Relaxed crystal structures

Hf6Al2N (Fm-3m), relaxed in r2SCAN:
{"group": "Fm-3m", "cell": {"a": 8.74}, "sites": [["Hf", "24e", 0.2551, 0, 0], ["Al", "8c", 0.25, 0.25, 0.25], ["N", "4a", 0, 0, 0]]}

Hf6Al2N (Fm-3m), relaxed in PBEsol:
{"group": "Fm-3m", "cell": {"a": 8.681}, "sites": [["Hf", "24e", 0.2549, 0, 0], ["Al", "8c", 0.25, 0.25, 0.25], ["N", "4a", 0, 0, 0]]}
